Relaxed structures: P63/mmc Er(10-10) on R-3m Bi4Te3(01-15)

7 cells of Er(10-10) on 2 of Bi4Te3(01-15), with [2-42-3] along [2-1-10]; the film is strained by +2.9% and −1.9% in the plane and −0.5% along its normal. The learned potential PET-MAD placed the film on the substrate, for up to three pairs of terminations. DFT then relaxed up to 6 Å on each side of the interface, with the rest of the substrate held and the rest of the film rigid, and the same atoms of each slab alone.

The interface (Bi56Er56Te42), relaxed in r2SCAN+rVV10:
154
Lattice="-8.9078 0 0 -2.2269 -15.6091 0 0 0 50.4" pbc="T T F"
Bi -8.914 -12.458 7.234
Bi -4.46 -12.458 7.234
Bi -8.906 -0.766 7.493
Bi -4.452 -0.766 7.493
Te -6.681 -5.608 7.95
Te -2.227 -5.608 7.95
Te -8.909 -9.784 8.275
Te -4.455 -9.784 8.275
Te -6.686 -13.583 8.928
Te -2.232 -13.583 8.928
Bi -6.678 -1.998 9.161
Bi -2.224 -1.998 9.161
Bi -8.905 -6.47 9.685
Bi -4.451 -6.47 9.685
Bi -6.683 -10.659 10.419
Bi -2.229 -10.659 10.419
Bi -8.91 -15.18 11.043
Bi -4.456 -15.18 11.043
Te -8.907 -4.019 11.505
Te -4.453 -4.019 11.505
Te -6.68 -7.952 11.926
Te -2.227 -7.952 11.926
Te -8.908 -11.848 12.234
Te -4.454 -11.848 12.234
Bi -8.908 -0.622 12.804
Bi -4.454 -0.622 12.804
Bi -6.681 -5.055 13.396
Bi -2.227 -5.055 13.396
Bi -8.908 -9.242 13.878
Bi -4.454 -9.242 13.878
Bi -6.681 -13.675 14.471
Bi -2.227 -13.675 14.471
Te -6.681 -2.449 15.041
Te -2.227 -2.449 15.041
Te -8.908 -6.354 15.395
Te -4.454 -6.354 15.395
Te -6.681 -10.259 15.749
Te -2.227 -10.259 15.749
Bi -8.908 -14.643 16.319
Bi -4.454 -14.643 16.319
Bi -8.908 -3.466 16.911
Bi -4.454 -3.466 16.911
Bi -6.681 -7.654 17.393
Bi -2.227 -7.654 17.393
Bi -8.908 -12.087 17.985
Bi -4.454 -12.087 17.985
Te -8.908 -0.861 18.556
Te -4.454 -0.861 18.556
Te -6.681 -4.766 18.91
Te -2.227 -4.766 18.91
Te -8.908 -8.671 19.264
Te -4.454 -8.671 19.264
Bi -6.681 -13.054 19.834
Bi -2.227 -13.054 19.834
Bi -6.681 -1.878 20.426
Bi -2.227 -1.878 20.426
Bi -8.908 -6.065 20.908
Bi -4.454 -6.065 20.908
Bi -6.681 -10.498 21.5
Bi -2.227 -10.498 21.5
Te -8.908 -14.881 22.071
Te -4.454 -14.881 22.071
Te -8.908 -3.177 22.424
Te -4.454 -3.177 22.424
Te -6.681 -7.082 22.778
Te -2.227 -7.082 22.778
Bi -8.908 -11.466 23.349
Bi -4.454 -11.466 23.349
Bi -8.908 -0.289 23.941
Bi -4.454 -0.289 23.941
Bi -6.681 -4.477 24.423
Bi -2.227 -4.477 24.423
Bi -8.908 -8.909 25.015
Bi -4.454 -8.909 25.015
Te -6.598 -13.35 25.823
Te -2.232 -13.346 25.787
Te -2.248 -1.626 25.87
Te -6.692 -1.489 25.957
Te -4.422 -5.504 26.148
Te -8.878 -5.669 26.178
Bi -2.277 -9.894 26.855
Bi -6.642 -9.646 27.019
Bi -4.429 -14.476 27.534
Bi -8.979 -14.227 27.729
Bi -4.745 -2.966 27.759
Bi -2.831 -7.274 28.397
Bi -7.427 -4.551 28.582
Te -8.528 -11.425 29.027
Bi -5.966 -7.315 29.05
Te -4.487 -12.079 29.368
Te -2.436 -4.074 29.722
Te -4.414 -0.354 29.916
Bi -9.02 -7.154 30.555
Te -0.469 -1.263 30.844
Bi -10.14 -13.73 30.868
Er -6.833 -13.097 30.895
Bi -2.739 -8.834 31.057
Te -5.906 -4.027 31.246
Er -8.981 -4.102 31.767
Er -9.069 -10.382 31.909
Bi -6.004 -10.006 31.895
Er -3.316 -5.81 31.968
Er -6.589 -0.873 31.974
Er -3.202 -2.254 32.091
Er -3.407 -11.99 32.252
Er -6.45 -7.034 32.43
Er -3.079 -15.451 33.471
Er -9.588 -7.02 33.596
Er -9.357 -13.319 33.696
Er -3.733 -8.939 33.876
Er -6.414 -12.052 34.038
Er -5.597 -3.723 34.091
Er -2.091 -4.279 35.08
Er -4.878 -0.1 35.144
Er -7.534 -9.051 35.317
Er -1.606 -10.976 35.501
Er -7.944 -2.071 35.459
Er -4.724 -6.518 35.634
Er -4.158 -13.337 35.756
Er -7.831 -5.503 36.371
Er -10.199 -14.545 36.608
Er -1.738 -7.781 36.642
Er -1.985 -1.099 36.587
Er -4.66 -10.085 36.741
Er -7.556 -12.301 36.807
Er -4.921 -3.258 36.96
Er -5.827 -14.443 38.645
Er -2.963 -12.213 38.645
Er -9.008 -9.983 38.645
Er -6.145 -7.753 38.645
Er -3.282 -5.523 38.645
Er -9.326 -3.293 38.645
Er -6.463 -1.064 38.645
Er -2.805 -15.557 39.722
Er -8.849 -13.327 39.722
Er -5.986 -11.097 39.722
Er -3.123 -8.867 39.722
Er -9.168 -6.637 39.722
Er -6.304 -4.407 39.722
Er -3.441 -2.178 39.722
Er -7.262 -15.566 41.706
Er -4.399 -13.336 41.706
Er -10.444 -11.106 41.706
Er -7.58 -8.876 41.706
Er -4.717 -6.646 41.706
Er -1.854 -4.417 41.706
Er -7.899 -2.187 41.706
Er -10.284 -14.447 42.821
Er -7.421 -12.218 42.821
Er -4.557 -9.988 42.821
Er -1.694 -7.758 42.821
Er -7.739 -5.528 42.821
Er -4.876 -3.298 42.821
Er -2.012 -1.068 42.821

The strained slab of P63/mmc Er(10-10) alone (Er56), relaxed in r2SCAN+rVV10:
56
Lattice="-8.9078 0 0 -2.2269 -15.6091 0 0 0 24" pbc="T T F"
Er -5.96 -14.392 6.997
Er -3.097 -12.162 6.997
Er -9.142 -9.931 6.997
Er -6.279 -7.702 6.997
Er -3.415 -5.473 6.997
Er -0.552 -3.243 6.997
Er -6.597 -1.013 6.997
Er -2.938 -15.507 8.078
Er -8.983 -13.277 8.078
Er -6.12 -11.047 8.078
Er -3.257 -8.817 8.078
Er -9.301 -6.587 8.079
Er -6.438 -4.358 8.078
Er -3.575 -2.128 8.078
Er -7.392 -15.507 9.948
Er -4.529 -13.277 9.948
Er -1.665 -11.047 9.948
Er -7.71 -8.817 9.948
Er -4.847 -6.587 9.948
Er -1.984 -4.357 9.948
Er -8.028 -2.127 9.948
Er -10.415 -14.391 11.009
Er -7.551 -12.162 11.009
Er -4.688 -9.932 11.009
Er -1.825 -7.702 11.009
Er -7.87 -5.472 11.009
Er -5.006 -3.242 11.009
Er -2.143 -1.012 11.009
Er -5.96 -14.391 13.088
Er -3.097 -12.161 13.088
Er -9.142 -9.931 13.088
Er -6.278 -7.701 13.088
Er -3.415 -5.471 13.088
Er -0.552 -3.242 13.088
Er -6.596 -1.012 13.088
Er -2.938 -15.505 14.165
Er -8.983 -13.275 14.165
Er -6.119 -11.045 14.165
Er -3.256 -8.815 14.165
Er -9.301 -6.585 14.165
Er -6.438 -4.356 14.165
Er -3.574 -2.126 14.165
Er -7.396 -15.514 16.149
Er -4.532 -13.284 16.149
Er -1.669 -11.054 16.149
Er -7.714 -8.824 16.149
Er -4.851 -6.594 16.149
Er -1.987 -4.365 16.149
Er -8.032 -2.135 16.149
Er -10.417 -14.396 17.265
Er -7.554 -12.166 17.265
Er -4.691 -9.936 17.265
Er -1.828 -7.706 17.265
Er -7.872 -5.476 17.265
Er -5.009 -3.246 17.265
Er -2.146 -1.016 17.265
